Relaxed structures: P42/mnm RuO2(101) on P42/n Ag4SiO4(110)

2 cells of RuO2(101) on 1 of Ag4SiO4(110), with [010] along [001]; the film is strained by +4.7% and −3.9% in the plane and −0.4% along its normal. The learned potential PET-MAD placed the film on the substrate, for up to three pairs of terminations. DFT then relaxed up to 6 Å on each side of the interface, with the rest of the substrate held and the rest of the film rigid, and the same atoms of each slab alone.

The interface (40 Ag, 80 O, 20 Ru and 10 Si atoms), relaxed in r2SCAN+rVV10:
150
Lattice="4.6761 0 0 0 10.4597 0 0 0 50.4" pbc="T T F"
Ag 0.223 3.985 6.591
Ag 2.113 9.217 6.604
O 0.814 0.499 7.034
O 1.519 5.728 7.035
Ag 2.043 2.108 7.431
Ag 0.295 7.337 7.439
O 3.142 3.825 7.845
O 3.869 9.053 7.854
Si 2.308 5.139 8.339
Si 0.028 10.371 8.34
O 3.748 1.11 8.905
O 3.263 6.339 8.906
Ag 0.154 2.885 9.553
O 1.359 4.657 9.597
Ag 2.18 8.113 9.56
O 0.978 9.89 9.597
Ag 4.448 6.287 10.649
Ag 2.569 1.056 10.651
Ag 2.533 4.095 11.328
Ag 4.481 9.325 11.328
O 1.411 0.54 12.361
O 0.927 5.77 12.361
Ag 0.195 2.27 12.463
Ag 2.143 7.5 12.463
O 3.75 3.993 13.058
O 3.265 9.223 13.058
Si 2.338 0 13.598
Si 0 5.23 13.598
O 3.265 1.236 14.137
O 3.75 6.466 14.137
Ag 2.143 2.96 14.732
Ag 0.195 8.19 14.732
O 0.927 4.69 14.834
O 1.411 9.92 14.834
Ag 4.481 1.135 15.868
Ag 2.533 6.364 15.868
Ag 4.481 4.095 16.558
Ag 2.533 9.325 16.558
O 0.927 0.54 17.591
O 1.411 5.77 17.591
Ag 2.143 2.27 17.693
Ag 0.195 7.5 17.693
O 3.265 3.993 18.288
O 3.75 9.223 18.288
Si 0 0 18.828
Si 2.338 5.23 18.828
O 3.75 1.236 19.367
O 3.265 6.466 19.367
Ag 0.195 2.96 19.962
Ag 2.143 8.19 19.962
O 1.411 4.69 20.064
O 0.927 9.92 20.064
Ag 2.533 1.135 21.098
Ag 4.481 6.364 21.098
Ag 2.533 4.095 21.787
Ag 4.481 9.325 21.787
O 1.411 0.54 22.821
O 0.927 5.77 22.821
Ag 0.195 2.27 22.923
Ag 2.143 7.5 22.923
O 3.75 3.993 23.518
O 3.265 9.223 23.518
Si 2.338 0 24.057
Si 0 5.23 24.057
O 3.265 1.236 24.597
O 3.75 6.466 24.597
Ag 2.143 2.96 25.192
Ag 0.195 8.19 25.192
O 0.927 4.69 25.294
O 1.411 9.92 25.294
Ag 2.453 6.435 26.281
Ag 4.543 1.121 26.373
Ag 4.361 4.209 27.02
Ag 2.548 9.325 27.021
Ag 1.995 2.425 27.933
O 1.202 5.924 27.943
Ag 0.087 7.691 28.116
O 1.078 0.439 28.161
O 3.002 4.22 28.699
O 3.701 9.407 28.828
Si 2.127 5.5 29.248
Si 4.651 0.162 29.35
O 3.814 1.538 29.491
O 3.058 6.753 29.669
Ag 0.02 3.362 30.06
Ag 2.144 8.648 30.333
O 1.188 5.032 30.511
Ag 1.939 1.671 30.626
O 0.633 10.176 30.817
Ag 0.21 6.983 31.063
O 3.7 8.498 32.312
O 3.128 0.711 32.396
O 3.663 3.302 32.401
O 3.142 5.925 32.497
Ru 4.53 10.097 32.949
Ru 2.32 2.222 33.136
Ru 4.504 4.827 33.097
Ru 2.273 7.454 33.074
O 1.389 9.125 33.73
O 0.757 1.255 33.762
O 1.362 3.878 33.822
O 0.773 6.483 33.826
O 3.091 7.675 34.83
O 3.759 10.255 34.766
O 3.097 2.436 34.893
O 3.738 5.036 34.859
Ru 4.587 1.421 35.55
Ru 2.245 9.305 35.531
Ru 2.231 4.053 35.584
Ru 4.58 6.679 35.569
O 1.395 0.451 36.301
O 0.761 3.05 36.326
O 1.373 5.677 36.328
O 0.769 8.301 36.307
O 3.706 1.626 37.337
O 3.122 4.251 37.342
O 3.693 6.872 37.333
O 3.127 9.487 37.311
Ru 2.242 0.622 38.088
Ru 4.58 3.236 38.088
Ru 2.242 5.852 38.088
Ru 4.58 8.466 38.088
O 1.322 2.159 38.877
O 0.826 4.773 38.879
O 1.322 7.389 38.877
O 0.826 10.002 38.879
O 3.12 0.794 39.85
O 3.12 6.024 39.85
O 3.704 3.406 39.851
O 3.704 8.636 39.851
Ru 2.256 2.384 40.629
Ru 4.564 4.997 40.63
Ru 2.256 7.614 40.629
Ru 4.564 10.227 40.63
O 0.76 1.381 41.36
O 1.389 4 41.357
O 0.76 6.611 41.36
O 1.389 9.23 41.357
O 3.137 2.554 42.401
O 3.688 5.167 42.406
O 3.137 7.784 42.401
O 3.688 10.397 42.406
Ru 0.01 1.581 43.115
Ru 2.136 4.196 43.112
Ru 0.01 6.811 43.115
Ru 2.136 9.426 43.112
O 1.313 0.463 43.818
O 0.831 3.077 43.819
O 1.313 5.693 43.818
O 0.831 8.307 43.819

The strained slab of P42/mnm RuO2(101) alone (40 O and 20 Ru atoms), relaxed in r2SCAN+rVV10:
60
Lattice="4.6761 0 0 0 10.4597 0 0 0 25.6" pbc="T T F"
O 3.159 0.685 7.086
O 3.637 3.301 7.085
O 3.16 5.915 7.086
O 3.637 8.53 7.085
Ru 2.336 2.184 7.788
Ru 4.461 4.799 7.788
Ru 2.336 7.414 7.788
Ru 4.461 10.029 7.788
O 0.775 1.236 8.487
O 1.346 3.851 8.487
O 0.775 6.466 8.487
O 1.346 9.082 8.487
O 3.087 2.433 9.54
O 3.71 5.048 9.54
O 3.087 7.663 9.54
O 3.71 10.278 9.54
Ru 4.579 1.431 10.259
Ru 2.218 4.046 10.26
Ru 4.579 6.661 10.259
Ru 2.218 9.276 10.26
O 1.367 0.434 11.023
O 0.753 3.049 11.023
O 1.367 5.663 11.023
O 0.753 8.278 11.023
O 3.685 1.625 12.033
O 3.112 4.24 12.034
O 3.685 6.855 12.033
O 3.111 9.47 12.034
Ru 2.23 0.61 12.793
Ru 4.567 3.224 12.793
Ru 2.23 5.84 12.793
Ru 4.567 8.454 12.793
O 1.309 2.147 13.581
O 0.813 4.761 13.583
O 1.309 7.377 13.581
O 0.813 9.99 13.583
O 3.107 0.782 14.554
O 3.691 3.394 14.556
O 3.107 6.012 14.554
O 3.691 8.623 14.556
Ru 2.243 2.372 15.334
Ru 4.552 4.985 15.334
Ru 2.243 7.602 15.334
Ru 4.552 10.215 15.334
O 0.748 1.369 16.064
O 1.377 3.988 16.061
O 0.748 6.599 16.064
O 1.377 9.218 16.061
O 3.124 2.542 17.106
O 3.676 5.155 17.11
O 3.124 7.772 17.106
O 3.676 10.384 17.11
Ru 4.673 1.569 17.819
Ru 2.124 4.184 17.817
Ru 4.673 6.799 17.819
Ru 2.124 9.414 17.817
O 1.3 0.451 18.522
O 0.818 3.065 18.523
O 1.3 5.681 18.522
O 0.818 8.295 18.523
